Relaxed structures: Fd-3m Si(100) on Pca21 PtGeSe(010)

5 cells of Si(100) on 2 of PtGeSe(010), with [031] along [101]; the film is strained by −0.6% and −1.0% in the plane and +0.7% along its normal. The learned potential PET-MAD placed the film on the substrate, for up to three pairs of terminations. DFT then relaxed up to 6 Å on each side of the interface, with the rest of the substrate held and the rest of the film rigid, and the same atoms of each slab alone.

The strained slab of Fd-3m Si(100) alone (H10Si85), relaxed in r2SCAN+rVV10:
95
Lattice="6.0099 6.0374 0 -6.0099 6.0374 0 0 0 38.4" pbc="T T F"
Si -3.167 8.735 7.598
Si 1.18 9.849 7.635
Si -0.008 6.421 7.662
Si -0.713 4.282 8.21
Si 3.526 4.8 8.276
Si 0.933 2.822 8.978
Si -2.909 4.074 8.974
Si 1.903 6.307 9.002
Si -1.609 7.571 8.964
Si -0.275 11.123 8.964
Si 0.201 0.964 10.279
Si 2.61 8.167 10.288
Si -2.298 5.851 10.402
Si -0.935 9.306 10.394
Si 1.381 4.574 10.507
Si 4.415 7.588 11.696
Si 3.249 3.941 11.764
Si -0.471 5.207 11.777
Si -4.081 6.408 11.77
Si 0.868 8.779 11.76
Si -1.006 3.365 13.119
Si 3.802 5.78 13.119
Si 0.196 6.987 13.119
Si -3.41 8.195 13.119
Si 1.398 10.61 13.119
Si 0.797 2.761 14.488
Si -2.809 3.969 14.488
Si 1.999 6.384 14.488
Si -1.607 7.591 14.488
Si -0.405 11.214 14.488
Si 0.196 0.95 15.854
Si 1.398 4.572 15.854
Si -2.208 5.78 15.854
Si 2.6 8.195 15.854
Si -1.006 9.402 15.854
Si 3.201 3.969 17.224
Si -0.405 5.176 17.224
Si -4.011 6.384 17.224
Si 4.403 7.591 17.224
Si 0.797 8.799 17.224
Si -1.006 3.365 18.59
Si 3.802 5.78 18.59
Si 0.196 6.987 18.59
Si -3.41 8.195 18.59
Si 1.398 10.61 18.59
Si 0.797 2.761 19.959
Si -2.809 3.969 19.959
Si 1.999 6.384 19.959
Si -1.607 7.591 19.959
Si -0.405 11.214 19.959
Si 0.196 0.95 21.326
Si 1.398 4.572 21.326
Si -2.208 5.78 21.326
Si 2.6 8.195 21.326
Si -1.006 9.402 21.326
Si 3.201 3.969 22.695
Si -0.405 5.176 22.695
Si -4.011 6.384 22.695
Si 4.403 7.591 22.695
Si 0.797 8.799 22.695
Si -1.006 3.365 24.061
Si 3.802 5.78 24.061
Si 0.196 6.987 24.061
Si -3.41 8.195 24.061
Si 1.398 10.61 24.061
Si 0.798 2.763 25.427
Si -2.808 3.971 25.427
Si 2 6.385 25.427
Si -1.606 7.593 25.427
Si -0.404 11.215 25.427
Si 0.223 0.944 26.79
Si 1.425 4.566 26.79
Si -2.181 5.774 26.79
Si 2.627 8.189 26.79
Si -0.979 9.396 26.79
Si 3.232 3.965 28.157
Si -0.374 5.173 28.157
Si -3.98 6.38 28.157
Si 4.434 7.588 28.157
Si 0.828 8.795 28.157
Si -1.287 3.465 29.455
Si 3.521 5.88 29.455
Si -0.085 7.087 29.455
Si -3.691 8.295 29.455
Si 1.117 10.71 29.455
H 0.924 2.721 29.661
H -2.682 3.929 29.661
H 2.126 6.344 29.661
H -1.48 7.551 29.661
H -0.278 11.174 29.661
H -0.774 3.296 30.837
H -4.379 4.504 30.837
H 4.034 5.711 30.837
H 0.428 6.918 30.837
H -3.177 8.126 30.837
